Relaxed point defects in Pd2HfZn (I4/mmm)

Each is one defect in a periodic cell, named by the atoms that it adds and removes. Nearby atoms may have rearranged, and its site needn't be the most stable one. Unless it was free, the lattice is the bulk crystal's, which may come from another functional.

One Pd vacancy (Hf12Pd23Zn12), relaxed in r2SCAN:
47
Lattice="-6.0656 -6.0656 -3.8556 6.0656 -6.0656 -3.8556 4.0437 -4.0437 7.7113" pbc="T T T"
Hf 0.003 -12.092 -7.585
Hf -1.998 -10.113 -3.981
Hf 2.004 -10.118 -3.964
Zn 0.002 -8.108 -3.979
Hf -2.025 -6.071 -3.854
Hf 2.02 -6.071 -3.856
Zn 4.048 -8.09 -3.838
Pd -0.003 -10.145 -2.042
Pd 2.031 -12.122 -1.927
Pd 4.021 -10.136 -1.925
Pd -1.986 -8.14 -1.947
Pd 1.983 -8.143 -1.941
Pd 6.074 -8.116 -1.914
Pd -3.986 -6.119 -1.918
Pd -0.002 -6.084 -1.933
Pd 3.99 -6.115 -1.929
Pd -1.989 -4.033 -1.93
Pd 1.988 -4.033 -1.938
Zn 6.071 -6.078 -0.102
Hf -0.015 -12.105 -0.019
Zn -2.012 -10.103 -0.001
Zn 2.003 -10.111 -0.014
Zn 6.075 -10.099 -0.004
Hf -4.009 -8.095 0.021
Hf -0.014 -8.105 0
Hf 4.025 -8.095 -0.014
Zn -2.012 -6.077 0.017
Zn 2.008 -6.077 -0.005
Hf -0.003 -4.053 0.015
Zn 2.016 -2.023 0
Zn 2.016 -14.14 0.098
Hf 4.042 -12.144 0.108
Pd 1.965 -12.078 1.916
Pd 6.121 -12.081 1.922
Pd -0.047 -10.069 1.948
Pd 4.043 -10.083 1.928
Pd 2.007 -8.081 1.934
Pd 6.073 -8.076 1.923
Pd -0.005 -6.061 1.94
Pd 4.041 -6.063 1.899
Pd 2.054 -4.049 1.894
Pd 8.133 -10.07 1.955
Pd -2.017 -8.051 2.04
Zn 4.044 -8.077 3.846
Hf 2.039 -6.042 3.853
Zn 0.003 -8.074 3.968
Pd 4.044 -6.029 5.821
